Relaxed structures from a DFT study of S substituting for Si at the coincidence interface of B20 CoSi(001) with Ta-terminated WC-type TaN(0001)

They can include metastable forms and reference structures, such as a clean host or a free molecule. Learned potentials proposed many of the starting structures, and made any amorphous part.

A periodic cell (Co80N63SSi79Ta84), relaxed in r2SCAN with the first 74 atoms held:
307
Lattice="8.7644 0 0 -4.3822 17.5288 0 -0.3116 -1.0505 22.454" pbc="T T T"
Co 3.882 3.992 0.503
Co -0.502 4.121 0.508
Co 3.947 8.681 0.545
Co -0.561 8.758 0.528
Si 7.466 1.862 0.631
Si 3.067 6.29 0.577
Si -1.336 6.476 0.585
Si 2.982 1.716 0.663
Si 3.086 10.933 0.671
Si -1.466 11.014 0.71
Co -0.606 13.179 0.732
Co -0.593 17.106 0.742
Co 4.016 17.264 0.721
Co 4.055 13.082 0.756
Si 3.081 15.164 0.82
Si 1.692 13.062 0.906
Si -1.637 15.138 0.925
Si 1.684 17.248 0.906
Si 1.688 8.6 0.998
Si 1.69 4.043 1.128
Si 6.053 4.155 1.085
Co 0.833 6.434 1.306
Co 5.19 6.435 1.349
Si 6.054 8.641 1.275
Co 0.816 10.894 1.315
Co 5.2 1.917 1.366
Co 0.803 1.946 1.489
Co 0.853 15.151 1.524
Si -2.711 17.23 1.525
Co 5.17 10.843 1.577
Si -2.705 12.961 1.594
Co -3.662 15.147 1.78
N -0.018 4.941 19.437
N -0.019 -0.039 19.543
N 2.909 -0.026 19.532
N 5.828 0.007 19.532
N 7.292 2.448 19.5
N 1.429 2.474 19.473
N 4.379 2.505 19.486
N 2.913 4.954 19.464
N 5.825 4.983 19.461
N -1.473 7.415 19.494
N 1.437 7.44 19.463
N 4.38 7.473 19.518
N 0.001 9.927 19.483
N 2.921 9.933 19.542
N -2.922 9.959 19.544
N -1.463 12.439 19.6
N 1.44 12.474 19.552
N 4.381 12.469 19.633
N -2.93 14.991 19.624
N 0.008 15.025 19.561
N 2.909 14.967 19.618
Ta -1.467 4.138 20.834
Ta 2.89 1.722 20.862
Ta 2.886 6.648 20.875
Ta -1.422 9.074 20.869
Ta 4.372 -0.806 21.004
Ta 7.263 -0.847 20.96
Ta 0.023 1.628 21.005
Ta 5.803 1.726 21.044
Ta 1.437 4.118 21.017
Ta 4.364 4.226 20.956
Ta 0.008 6.552 20.969
Ta 5.821 6.644 21.05
Ta 1.441 9.048 21.025
Ta 4.381 9.159 21.033
Ta 0.008 11.543 21.02
Ta 2.894 11.606 20.99
Ta -1.439 14.159 20.99
Ta 1.46 -0.855 21.132
Ta 1.414 14.095 21.057
Ta -2.907 11.592 21.153
Ta 4.412 14.145 21.185
Co -1.418 5.433 2.617
Co 2.976 5.397 2.646
Co 7.325 0.99 2.731
Si 3.868 3.235 2.729
Si -0.55 3.271 2.731
Si -0.508 7.725 2.711
Si 3.843 7.703 2.719
Co 2.935 9.838 2.706
Co -1.4 9.888 2.749
Co 3.008 1.008 2.821
Si -0.479 12.097 2.871
Si 3.812 12.075 2.914
Co 2.928 14.157 2.883
Si -0.497 16.385 2.943
Co -1.398 14.205 2.982
Si 3.784 16.432 2.964
Si 0.829 5.478 3.455
Si 5.218 5.476 3.475
Si 0.825 9.89 3.534
Si 5.226 1.046 3.58
Si 0.812 1.072 3.635
Co 1.717 3.215 3.598
Co 6.091 3.209 3.574
Co 1.708 7.645 3.578
Co 6.098 7.645 3.576
Si 5.211 9.873 3.629
Si 0.835 14.214 3.71
Co -2.667 12 3.789
Co 1.695 11.993 3.784
Si -3.572 14.225 3.823
Co 1.698 16.343 3.803
Co -2.671 16.362 3.826
Co -0.505 4.162 4.834
Co 3.896 4.155 4.837
Si -1.373 6.309 4.871
Si 3.012 6.303 4.867
Co 3.884 8.541 4.896
Co -0.504 8.557 4.883
Co 3.903 -0.231 5.037
Co 8.261 -0.228 5.038
Si 3.011 1.907 4.973
Si 7.381 1.906 4.963
Si 3.007 10.664 5.048
Si -1.355 10.678 5.058
Co -0.489 12.904 5.087
Co 3.875 12.894 5.085
Si 3.002 15.042 5.148
Si -1.365 15.052 5.161
Si 1.623 4.12 5.685
Si 6.021 4.097 5.694
Co 0.746 6.364 5.715
Co 5.152 6.362 5.747
Si 1.631 8.493 5.747
Co 5.166 1.949 5.827
Co 0.753 1.973 5.832
Si 6.036 8.487 5.777
Si 1.616 -0.277 5.897
Co 0.759 10.708 5.923
Co 5.144 10.718 5.931
Si 1.643 12.839 5.945
Si 1.643 17.229 5.896
Si -2.739 12.848 5.955
Co -3.627 15.106 6.022
Co 0.775 15.085 6.001
Co -1.458 5.418 6.986
Co 2.939 5.428 6.986
Co 2.945 1.05 7.124
Co 7.335 1.053 7.131
Si -0.595 3.285 7.135
Si 3.828 3.287 7.051
Si 3.835 7.657 7.124
Si -0.582 7.636 7.169
Co -1.436 9.768 7.181
Co 2.932 9.766 7.162
Si -0.553 12.007 7.334
Co -1.445 14.173 7.295
Co 2.946 14.167 7.286
Si -0.55 16.421 7.28
Si 3.825 12.008 7.351
Si 3.826 16.447 7.365
Si 0.719 5.464 7.801
Co 1.661 3.294 7.923
Si 5.209 5.474 7.856
Co 1.633 7.57 7.949
Si 0.752 1.148 8.012
Si 5.221 1.114 7.99
Co 6.07 3.225 7.976
Co 6.088 7.553 8.042
Si 0.785 9.779 8.043
Si 5.21 9.819 8.043
Si 0.821 14.227 8.139
Co -2.708 16.44 8.146
Co 1.681 11.919 8.171
Co -2.683 11.958 8.2
Si -3.596 14.254 8.155
Co 1.722 16.385 8.18
Co 3.86 4.182 9.117
Si 3.003 6.319 9.239
Co 3.881 -0.154 9.334
Si 3.011 1.934 9.276
Co -0.632 4.204 9.275
Co 3.868 8.506 9.289
Co -0.534 8.451 9.419
Co 8.23 -0.067 9.546
Co -0.518 12.944 9.486
Co 3.841 12.939 9.523
Si -1.387 15.164 9.602
Si 2.982 10.573 9.676
Si -1.38 10.678 9.739
Si 2.981 15.107 9.848
Si 7.35 2.104 9.945
S 1.868 4.167 9.926
Si -1.407 6.285 9.92
Si 5.944 4.233 10.026
Co 0.897 6.056 10.047
Co 5.005 2.122 10.127
Co 0.899 2.249 10.104
Co 5.005 6.312 10.09
Si 1.68 8.236 10.133
Si 5.971 -0.07 10.204
Si 1.71 0.032 10.173
Si 5.966 8.401 10.162
Co 0.793 10.493 10.305
Co 5.175 10.643 10.3
Si 1.607 12.789 10.253
Si -2.757 12.977 10.25
Co 0.728 15.184 10.312
Co -3.544 15.271 10.329
Ta 4.382 4.156 12.131
Ta 2.925 6.693 12.136
Ta 2.917 1.583 12.154
Ta 7.351 4.069 12.215
Ta 1.464 4.157 12.227
Ta -1.43 9.258 12.219
Ta -1.452 14.174 12.246
Ta -0.003 1.527 12.266
Ta 5.864 1.597 12.326
Ta 0.008 6.724 12.254
Ta 5.893 6.673 12.304
Ta 4.354 9.164 12.261
Ta 2.935 11.651 12.259
Ta 0.005 11.76 12.318
Ta 4.361 14.084 12.336
Ta 2.937 16.575 12.277
Ta -0.002 16.679 12.284
Ta 1.483 9.255 12.402
Ta -2.929 11.671 12.448
Ta 1.487 14.178 12.419
Ta -2.96 16.594 12.445
N 1.46 2.439 13.683
N 4.379 2.456 13.673
N 7.325 2.457 13.738
N 0.004 5.007 13.694
N 2.924 4.986 13.653
N 5.852 4.956 13.665
N -1.449 7.526 13.729
N 1.467 7.501 13.73
N 4.396 7.485 13.722
N -0.006 -0.083 13.821
N 5.839 -0.075 13.77
N 2.913 -0.049 13.767
N -0.009 10.031 13.777
N 2.947 10.002 13.793
N 5.844 9.974 13.772
N -1.458 12.511 13.822
N 1.458 12.48 13.816
N -2.924 14.937 13.817
N -0.008 14.997 13.784
N 2.939 14.964 13.84
N 4.39 12.468 13.854
Ta 2.919 1.631 15.139
Ta 1.461 4.136 15.124
Ta 4.381 4.134 15.104
Ta 7.307 4.135 15.131
Ta 2.926 6.643 15.125
Ta 0.003 6.651 15.149
Ta -0.001 1.625 15.177
Ta 5.84 1.625 15.176
Ta 5.846 6.641 15.154
Ta 4.388 9.143 15.194
Ta -1.458 9.152 15.181
Ta 1.464 9.151 15.21
Ta -0.001 11.659 15.233
Ta 2.924 11.651 15.235
Ta -1.46 14.153 15.238
Ta -2.923 16.643 15.25
Ta 2.918 16.647 15.224
Ta -0.005 16.655 15.208
Ta -2.918 11.649 15.265
Ta 1.459 14.15 15.259
Ta 4.382 14.142 15.268
N 2.917 -0.04 16.65
N 1.456 2.466 16.595
N 4.376 2.47 16.592
N 7.299 2.459 16.607
N 0.001 4.965 16.579
N 2.919 4.966 16.569
N 5.835 4.967 16.579
N -1.465 7.467 16.607
N 1.461 7.467 16.605
N 4.381 7.469 16.609
N -0.001 9.976 16.648
N -0.006 -0.047 16.667
N 5.837 -0.039 16.653
N 2.926 9.976 16.66
N 5.839 9.973 16.662
N -1.464 12.484 16.699
N 1.461 12.479 16.69
N 4.381 12.479 16.714
N -2.926 14.977 16.71
N -0.006 14.987 16.687
N 2.922 14.979 16.704
Ta 2.912 1.635 18.043
Ta -1.473 4.13 18.017
Ta 1.452 4.133 18.037
Ta 4.374 4.139 18.029
Ta -0.007 6.623 18.041
Ta 2.917 6.629 18.03
Ta -0.012 1.626 18.073
Ta 5.832 1.637 18.077
Ta 5.832 6.633 18.061
Ta -1.467 9.126 18.066
Ta 1.46 9.13 18.087
Ta 4.381 9.135 18.101
Ta -0.003 11.637 18.12
Ta 2.921 11.638 18.132
Ta -1.464 14.148 18.149
Ta 1.455 14.15 18.146
Ta -2.931 16.654 18.145
Ta -0.008 16.667 18.109
Ta 2.912 16.654 18.117
Ta -2.926 11.641 18.165
Ta 4.378 14.145 18.188

A periodic cell (Co80N63SSi79Ta84), relaxed in r2SCAN with the first 74 atoms held:
307
Lattice="8.7644 0 0 -4.3822 17.5288 0 -0.3116 -1.0505 22.454" pbc="T T T"
Co 3.882 3.992 0.503
Co -0.502 4.121 0.508
Co 3.947 8.681 0.545
Co -0.561 8.758 0.528
Si 7.466 1.862 0.631
Si 3.067 6.29 0.577
Si -1.336 6.476 0.585
Si 2.982 1.716 0.663
Si 3.086 10.933 0.671
Si -1.466 11.014 0.71
Co -0.606 13.179 0.732
Co -0.593 17.106 0.742
Co 4.016 17.264 0.721
Co 4.055 13.082 0.756
Si 3.081 15.164 0.82
Si 1.692 13.062 0.906
Si -1.637 15.138 0.925
Si 1.684 17.248 0.906
Si 1.688 8.6 0.998
Si 1.69 4.043 1.128
Si 6.053 4.155 1.085
Co 0.833 6.434 1.306
Co 5.19 6.435 1.349
Si 6.054 8.641 1.275
Co 0.816 10.894 1.315
Co 5.2 1.917 1.366
Co 0.803 1.946 1.489
Co 0.853 15.151 1.524
Si -2.711 17.23 1.525
Co 5.17 10.843 1.577
Si -2.705 12.961 1.594
Co -3.662 15.147 1.78
N -0.018 4.941 19.437
N -0.019 -0.039 19.543
N 2.909 -0.026 19.532
N 5.828 0.007 19.532
N 7.292 2.448 19.5
N 1.429 2.474 19.473
N 4.379 2.505 19.486
N 2.913 4.954 19.464
N 5.825 4.983 19.461
N -1.473 7.415 19.494
N 1.437 7.44 19.463
N 4.38 7.473 19.518
N 0.001 9.927 19.483
N 2.921 9.933 19.542
N -2.922 9.959 19.544
N -1.463 12.439 19.6
N 1.44 12.474 19.552
N 4.381 12.469 19.633
N -2.93 14.991 19.624
N 0.008 15.025 19.561
N 2.909 14.967 19.618
Ta -1.467 4.138 20.834
Ta 2.89 1.722 20.862
Ta 2.886 6.648 20.875
Ta -1.422 9.074 20.869
Ta 4.372 -0.806 21.004
Ta 7.263 -0.847 20.96
Ta 0.023 1.628 21.005
Ta 5.803 1.726 21.044
Ta 1.437 4.118 21.017
Ta 4.364 4.226 20.956
Ta 0.008 6.552 20.969
Ta 5.821 6.644 21.05
Ta 1.441 9.048 21.025
Ta 4.381 9.159 21.033
Ta 0.008 11.543 21.02
Ta 2.894 11.606 20.99
Ta -1.439 14.159 20.99
Ta 1.46 -0.855 21.132
Ta 1.414 14.095 21.057
Ta -2.907 11.592 21.153
Ta 4.412 14.145 21.185
Co -1.405 5.435 2.614
Co 2.985 5.398 2.642
Co 7.336 0.992 2.728
Si 3.879 3.237 2.728
Si -0.535 3.276 2.73
Si -0.497 7.727 2.708
Si 3.851 7.704 2.716
Co 2.942 9.839 2.703
Co -1.389 9.89 2.743
Co 3.018 1.008 2.817
Si -0.469 12.102 2.866
Si 3.822 12.079 2.91
Co 2.937 14.16 2.88
Si -0.486 16.389 2.942
Co -1.387 14.208 2.978
Si 3.795 16.437 2.963
Si 0.843 5.48 3.457
Si 5.233 5.48 3.469
Si 0.836 9.894 3.528
Si 0.828 1.077 3.634
Si 5.241 1.051 3.576
Co 1.733 3.216 3.597
Co 6.108 3.216 3.566
Co 1.717 7.643 3.578
Co 6.115 7.648 3.571
Si 5.226 9.877 3.623
Si 0.848 14.22 3.706
Co -2.653 12.005 3.782
Co 1.706 11.998 3.775
Si -3.557 14.23 3.819
Co 1.712 16.346 3.801
Co -2.656 16.365 3.828
Co -0.479 4.168 4.83
Co 3.919 4.161 4.826
Si -1.345 6.312 4.872
Si 3.027 6.305 4.859
Co 3.902 8.546 4.883
Co -0.483 8.559 4.876
Co 3.925 -0.228 5.033
Co 8.291 -0.226 5.034
Si 3.029 1.908 4.976
Si 7.409 1.918 4.955
Si -1.333 10.683 5.045
Si 3.025 10.669 5.032
Co -0.469 12.909 5.079
Co 3.896 12.898 5.075
Si 3.025 15.049 5.143
Si -1.341 15.06 5.157
Si 1.641 4.115 5.69
Si 6.053 4.115 5.684
Co 0.766 6.357 5.739
Co 5.177 6.377 5.717
Si 1.649 8.494 5.739
Co 0.776 1.966 5.827
Co 5.194 1.95 5.8
Si 6.059 8.499 5.763
Si 1.644 -0.273 5.907
Co 0.78 10.716 5.907
Co 5.166 10.727 5.914
Si 1.665 12.846 5.932
Si -2.714 12.855 5.947
Si 1.666 17.237 5.895
Co -3.603 15.105 6.014
Co 0.801 15.09 5.992
Si 3.866 3.294 7.028
Co -1.392 5.426 6.992
Co 2.96 5.439 6.966
Co 2.982 1.051 7.13
Co 7.383 1.057 7.094
Si 3.855 7.662 7.101
Co 2.951 9.778 7.138
Si -0.547 3.279 7.187
Si -0.547 7.639 7.172
Co -1.405 9.775 7.164
Si -0.524 12.016 7.325
Si 3.853 12.013 7.335
Co -1.407 14.178 7.284
Co 2.977 14.163 7.271
Si -0.502 16.441 7.281
Si 3.865 16.447 7.365
Si 5.249 5.513 7.811
Co 1.72 3.261 7.883
Co 6.086 3.313 7.897
Si 0.781 5.425 7.873
Co 1.66 7.589 7.936
Si 0.762 1.134 8.042
Si 5.306 1.164 7.99
Co 6.116 7.582 8.023
Si 0.81 9.8 8.027
Si 5.242 9.837 8.019
Si -3.56 14.241 8.144
Si 0.856 14.231 8.131
Co -2.657 16.416 8.142
Co 1.709 11.932 8.155
Co -2.652 11.961 8.189
Co 1.762 16.377 8.166
Co 3.948 4.222 9.059
Si 2.994 6.289 9.217
Co 3.895 8.534 9.235
Co 3.952 -0.113 9.324
Si 3.071 2.025 9.298
Co -0.618 4.252 9.367
Co -0.506 8.493 9.408
Co -0.476 12.941 9.482
Co 3.876 12.928 9.516
Co 8.326 -0.303 9.599
Si 3.016 10.599 9.642
Si -1.328 15.162 9.588
Si -1.351 10.688 9.741
Si 1.934 4.213 9.932
Si -1.397 6.362 9.856
Si 3.03 15.068 9.872
Si 5.94 4.359 10.014
Si 1.809 0.012 10.146
Co 0.95 2.184 10.129
Co 5.132 2.154 10.094
Co 0.902 6.209 10.069
Co 4.985 6.393 10.072
Si 1.764 8.318 10.09
Si 5.979 8.437 10.148
Si 6.041 -0.106 10.186
Si 1.642 12.787 10.248
Si -2.71 12.963 10.246
Co 0.833 10.509 10.293
Co 5.196 10.653 10.292
Co -3.457 15.211 10.326
Co 0.768 15.194 10.305
S 7.502 2.418 10.44
Ta 4.348 4.159 12.112
Ta 2.891 6.646 12.137
Ta 2.897 1.594 12.154
Ta 4.33 9.147 12.238
Ta -1.447 9.247 12.23
Ta -1.452 14.17 12.25
Ta 0.004 1.526 12.335
Ta 5.837 1.594 12.325
Ta 7.3 4.137 12.277
Ta 1.41 4.15 12.315
Ta -0.039 6.679 12.274
Ta 5.863 6.673 12.293
Ta 2.931 11.638 12.257
Ta 0.003 11.753 12.31
Ta 4.364 14.077 12.33
Ta 2.923 16.567 12.289
Ta -0.021 16.681 12.264
Ta 1.462 9.235 12.396
Ta -2.939 11.662 12.446
Ta 1.487 14.175 12.415
Ta -2.975 16.595 12.421
N 1.452 2.43 13.715
N 4.361 2.458 13.675
N 7.305 2.458 13.744
N -0.032 5.005 13.747
N 2.906 4.98 13.666
N 5.823 4.965 13.687
N -1.475 7.524 13.739
N 1.445 7.485 13.725
N 4.374 7.48 13.713
N -0.013 -0.084 13.831
N 2.904 -0.05 13.76
N 5.825 -0.075 13.764
N -0.021 10.025 13.775
N 2.929 9.991 13.783
N 5.83 9.969 13.769
N -1.464 12.507 13.816
N 1.453 12.473 13.81
N -2.93 14.937 13.805
N -0.012 14.995 13.779
N 2.933 14.957 13.842
N 4.384 12.463 13.852
Ta 2.91 1.624 15.147
Ta 1.446 4.132 15.148
Ta 4.366 4.131 15.11
Ta 2.91 6.641 15.127
Ta -0.012 1.619 15.198
Ta 5.827 1.621 15.178
Ta 7.288 4.134 15.156
Ta 5.827 6.643 15.158
Ta -0.015 6.652 15.163
Ta 1.452 9.147 15.206
Ta 4.374 9.141 15.188
Ta -1.472 9.151 15.183
Ta 2.916 11.647 15.232
Ta -0.008 11.656 15.229
Ta -1.466 14.15 15.234
Ta -2.93 16.639 15.246
Ta 2.91 16.642 15.226
Ta -0.013 16.65 15.203
Ta -2.926 11.646 15.263
Ta 1.454 14.145 15.256
Ta 4.377 14.139 15.265
N 2.911 -0.044 16.649
N 1.449 2.462 16.608
N 4.368 2.467 16.595
N 7.287 2.454 16.616
N -0.01 4.965 16.595
N 2.91 4.965 16.577
N 5.822 4.968 16.586
N -1.477 7.467 16.612
N 1.452 7.467 16.607
N 4.37 7.47 16.609
N -0.008 9.975 16.646
N -0.011 -0.052 16.671
N 5.83 -0.042 16.652
N 2.918 9.974 16.657
N 5.83 9.971 16.661
N -1.469 12.482 16.696
N 1.456 12.477 16.687
N 4.375 12.477 16.712
N -2.93 14.975 16.708
N -0.011 14.985 16.684
N 2.918 14.976 16.703
Ta 2.909 1.632 18.047
Ta -1.479 4.129 18.025
Ta 1.448 4.132 18.046
Ta 4.369 4.138 18.033
Ta -0.013 6.625 18.047
Ta 2.912 6.629 18.032
Ta -0.016 1.623 18.08
Ta 5.827 1.634 18.079
Ta 5.827 6.634 18.063
Ta -1.472 9.127 18.066
Ta 1.456 9.13 18.086
Ta 4.376 9.136 18.1
Ta -0.006 11.637 18.119
Ta 2.917 11.637 18.131
Ta -1.466 14.147 18.147
Ta 1.453 14.148 18.145
Ta -2.933 16.651 18.145
Ta -0.01 16.664 18.108
Ta 2.909 16.652 18.118
Ta -2.929 11.64 18.164
Ta 4.376 14.143 18.187

A periodic cell (Co80N63SSi79Ta84), relaxed in r2SCAN with the first 74 atoms held:
307
Lattice="8.7644 0 0 -4.3822 17.5288 0 -0.3116 -1.0505 22.454" pbc="T T T"
Co 3.882 3.992 0.503
Co -0.502 4.121 0.508
Co 3.947 8.681 0.545
Co -0.561 8.758 0.528
Si 7.466 1.862 0.631
Si 3.067 6.29 0.577
Si -1.336 6.476 0.585
Si 2.982 1.716 0.663
Si 3.086 10.933 0.671
Si -1.466 11.014 0.71
Co -0.606 13.179 0.732
Co -0.593 17.106 0.742
Co 4.016 17.264 0.721
Co 4.055 13.082 0.756
Si 3.081 15.164 0.82
Si 1.692 13.062 0.906
Si -1.637 15.138 0.925
Si 1.684 17.248 0.906
Si 1.688 8.6 0.998
Si 1.69 4.043 1.128
Si 6.053 4.155 1.085
Co 0.833 6.434 1.306
Co 5.19 6.435 1.349
Si 6.054 8.641 1.275
Co 0.816 10.894 1.315
Co 5.2 1.917 1.366
Co 0.803 1.946 1.489
Co 0.853 15.151 1.524
Si -2.711 17.23 1.525
Co 5.17 10.843 1.577
Si -2.705 12.961 1.594
Co -3.662 15.147 1.78
N -0.018 4.941 19.437
N -0.019 -0.039 19.543
N 2.909 -0.026 19.532
N 5.828 0.007 19.532
N 7.292 2.448 19.5
N 1.429 2.474 19.473
N 4.379 2.505 19.486
N 2.913 4.954 19.464
N 5.825 4.983 19.461
N -1.473 7.415 19.494
N 1.437 7.44 19.463
N 4.38 7.473 19.518
N 0.001 9.927 19.483
N 2.921 9.933 19.542
N -2.922 9.959 19.544
N -1.463 12.439 19.6
N 1.44 12.474 19.552
N 4.381 12.469 19.633
N -2.93 14.991 19.624
N 0.008 15.025 19.561
N 2.909 14.967 19.618
Ta -1.467 4.138 20.834
Ta 2.89 1.722 20.862
Ta 2.886 6.648 20.875
Ta -1.422 9.074 20.869
Ta 4.372 -0.806 21.004
Ta 7.263 -0.847 20.96
Ta 0.023 1.628 21.005
Ta 5.803 1.726 21.044
Ta 1.437 4.118 21.017
Ta 4.364 4.226 20.956
Ta 0.008 6.552 20.969
Ta 5.821 6.644 21.05
Ta 1.441 9.048 21.025
Ta 4.381 9.159 21.033
Ta 0.008 11.543 21.02
Ta 2.894 11.606 20.99
Ta -1.439 14.159 20.99
Ta 1.46 -0.855 21.132
Ta 1.414 14.095 21.057
Ta -2.907 11.592 21.153
Ta 4.412 14.145 21.185
Co -1.412 5.436 2.615
Co 2.981 5.398 2.645
Co 7.329 0.99 2.725
Si 3.876 3.238 2.726
Si -0.543 3.275 2.727
Si -0.504 7.726 2.711
Si 3.845 7.701 2.718
Co 2.935 9.837 2.704
Co -1.397 9.887 2.747
Co 3.013 1.01 2.816
Si -0.48 12.097 2.869
Si 3.815 12.076 2.912
Co 2.928 14.156 2.878
Si -0.496 16.386 2.939
Co -1.397 14.206 2.979
Si 3.786 16.433 2.959
Si 0.836 5.481 3.457
Si 5.227 5.48 3.474
Si 0.827 9.891 3.534
Si 5.232 1.048 3.573
Si 0.817 1.072 3.627
Co 1.727 3.217 3.591
Co 6.101 3.213 3.569
Co 1.709 7.64 3.579
Co 6.107 7.645 3.578
Si 5.216 9.874 3.626
Si 0.836 14.216 3.706
Co -2.664 12.002 3.785
Co 1.695 11.997 3.775
Si -3.57 14.223 3.82
Co 1.701 16.345 3.791
Co -2.668 16.363 3.818
Co -0.491 4.167 4.827
Co 3.914 4.159 4.829
Si -1.356 6.312 4.879
Si 3.023 6.304 4.868
Co 3.898 8.535 4.884
Co -0.5 8.558 4.886
Co 3.91 -0.228 5.027
Co 8.266 -0.228 5.028
Si 3.02 1.908 4.965
Si 7.392 1.908 4.952
Si 3.014 10.668 5.029
Si -1.355 10.679 5.059
Co -0.491 12.907 5.078
Co 3.881 12.893 5.081
Si 3.006 15.043 5.134
Si -1.363 15.055 5.152
Si 1.638 4.117 5.677
Si 6.045 4.102 5.691
Co 0.76 6.358 5.744
Co 5.169 6.366 5.743
Si 1.632 8.487 5.742
Co 5.184 1.948 5.811
Co 0.761 1.961 5.806
Si 6.042 8.494 5.78
Si 1.623 -0.274 5.887
Co 0.759 10.712 5.913
Co 5.147 10.724 5.919
Si 1.643 12.845 5.931
Si 1.649 17.231 5.885
Si -2.744 12.849 5.96
Co -3.625 15.113 6.008
Co 0.776 15.098 5.986
Si 3.851 3.281 7.026
Co -1.419 5.411 6.996
Co 2.956 5.423 6.978
Co 2.954 1.048 7.112
Co 7.345 1.049 7.113
Si -0.561 3.276 7.127
Si 3.837 7.652 7.131
Co 2.941 9.751 7.094
Si -0.563 7.639 7.176
Co -1.431 9.774 7.19
Si -0.555 12.017 7.328
Co -1.443 14.183 7.282
Co 2.944 14.177 7.256
Si -0.544 16.431 7.275
Si 3.806 11.981 7.403
Si 3.827 16.45 7.353
Si 0.776 5.416 7.85
Si 5.251 5.48 7.835
Co 1.689 3.243 7.863
Si 0.761 1.145 8.009
Si 5.228 1.118 7.978
Co 6.116 3.205 7.957
Co 1.657 7.572 7.972
Co 6.089 7.56 8.038
Si 0.843 9.809 8.043
Si 5.189 9.819 8.02
Co 1.648 11.987 8.127
Si 0.814 14.241 8.118
Si -3.58 14.278 8.133
Co -2.699 16.449 8.134
Co -2.689 11.952 8.208
Co 1.721 16.392 8.17
Co 3.954 4.185 9.052
Co 3.88 -0.133 9.328
Si 2.999 1.991 9.281
Co -0.59 4.16 9.28
Si 2.978 6.253 9.264
Co 3.858 8.519 9.319
Co -0.532 8.471 9.39
Co 8.227 -0.073 9.53
Co -0.514 12.957 9.492
Co 3.877 13.077 9.495
Si -1.38 15.175 9.591
Si -1.354 10.674 9.716
Si 2.993 15.156 9.849
Si 7.358 2.085 9.934
Si 1.949 4.15 9.92
Si -1.416 6.266 9.872
Si 5.972 4.221 10.012
Co 5.013 2.126 10.111
Co 0.892 2.213 10.133
Co 0.833 6.034 10.073
Co 5.009 6.308 10.087
Si 5.97 -0.062 10.199
Si 1.72 0.037 10.166
Si 1.554 8.085 10.171
Si 5.996 8.386 10.163
Si 1.65 12.865 10.197
Si -2.754 12.993 10.246
Co 0.844 10.565 10.27
Co 5.206 10.617 10.304
Co 0.73 15.195 10.309
Co -3.522 15.311 10.33
S 3.014 10.138 10.452
Ta 2.902 1.592 12.15
Ta 4.351 4.144 12.111
Ta 2.899 6.633 12.134
Ta 7.334 4.073 12.225
Ta -1.433 9.252 12.23
Ta -1.447 14.175 12.241
Ta -0.018 1.526 12.276
Ta 5.855 1.6 12.322
Ta 1.418 4.144 12.305
Ta -0.015 6.713 12.268
Ta 5.879 6.661 12.303
Ta 4.373 9.123 12.307
Ta 2.933 11.719 12.298
Ta 0.004 11.757 12.304
Ta 4.363 14.107 12.334
Ta 2.937 16.585 12.279
Ta -0.007 16.686 12.284
Ta 1.5 9.224 12.391
Ta -2.918 11.669 12.447
Ta 1.488 14.201 12.42
Ta -2.957 16.598 12.447
N 1.449 2.428 13.699
N 4.368 2.46 13.67
N 7.313 2.458 13.745
N -0.026 5.011 13.719
N 2.914 4.979 13.662
N 5.84 4.953 13.669
N -1.462 7.525 13.737
N 1.46 7.493 13.733
N 4.394 7.47 13.736
N -0.008 -0.084 13.828
N 5.833 -0.072 13.771
N 2.912 -0.046 13.77
N -0.004 10.029 13.77
N 2.954 9.996 13.792
N 5.845 9.977 13.782
N -1.456 12.513 13.814
N 1.459 12.486 13.812
N 4.389 12.476 13.849
N -2.921 14.941 13.817
N -0.012 14.999 13.785
N 2.937 14.973 13.842
Ta 2.914 1.63 15.143
Ta 1.45 4.133 15.139
Ta 4.373 4.132 15.105
Ta 7.296 4.133 15.139
Ta 2.919 6.639 15.132
Ta -0.007 1.622 15.184
Ta 5.833 1.625 15.177
Ta 5.84 6.639 15.16
Ta -0.006 6.651 15.158
Ta 4.386 9.141 15.205
Ta -1.458 9.153 15.184
Ta 1.463 9.15 15.207
Ta 0.001 11.658 15.228
Ta 2.924 11.652 15.238
Ta -1.46 14.153 15.237
Ta 2.915 16.648 15.227
Ta -0.008 16.656 15.209
Ta -2.919 11.65 15.265
Ta 4.382 14.144 15.268
Ta 1.458 14.151 15.26
Ta -2.924 16.643 15.252
N 1.451 2.464 16.602
N 4.372 2.469 16.593
N 7.293 2.457 16.611
N -0.006 4.964 16.587
N 2.914 4.965 16.575
N 5.829 4.966 16.582
N -1.469 7.467 16.611
N 1.457 7.468 16.607
N 4.377 7.468 16.614
N -0.001 9.977 16.647
N -0.008 -0.048 16.67
N 2.914 -0.04 16.651
N 5.833 -0.039 16.654
N 2.924 9.975 16.66
N 5.839 9.975 16.665
N -1.463 12.483 16.696
N 1.46 12.479 16.689
N 4.381 12.48 16.714
N -2.926 14.976 16.711
N -0.007 14.987 16.686
N 2.921 14.979 16.705
Ta 2.911 1.634 18.045
Ta -1.476 4.129 18.021
Ta 1.45 4.132 18.042
Ta 4.371 4.139 18.031
Ta -0.009 6.624 18.045
Ta 2.914 6.629 18.033
Ta -0.014 1.625 18.076
Ta 5.83 1.636 18.078
Ta 5.83 6.633 18.063
Ta -1.468 9.127 18.067
Ta 1.459 9.13 18.087
Ta 4.38 9.136 18.104
Ta -0.004 11.638 18.119
Ta 2.92 11.638 18.133
Ta -1.464 14.148 18.148
Ta 1.455 14.149 18.147
Ta -2.932 16.654 18.146
Ta -0.009 16.666 18.11
Ta 2.911 16.654 18.119
Ta -2.926 11.641 18.165
Ta 4.378 14.145 18.189
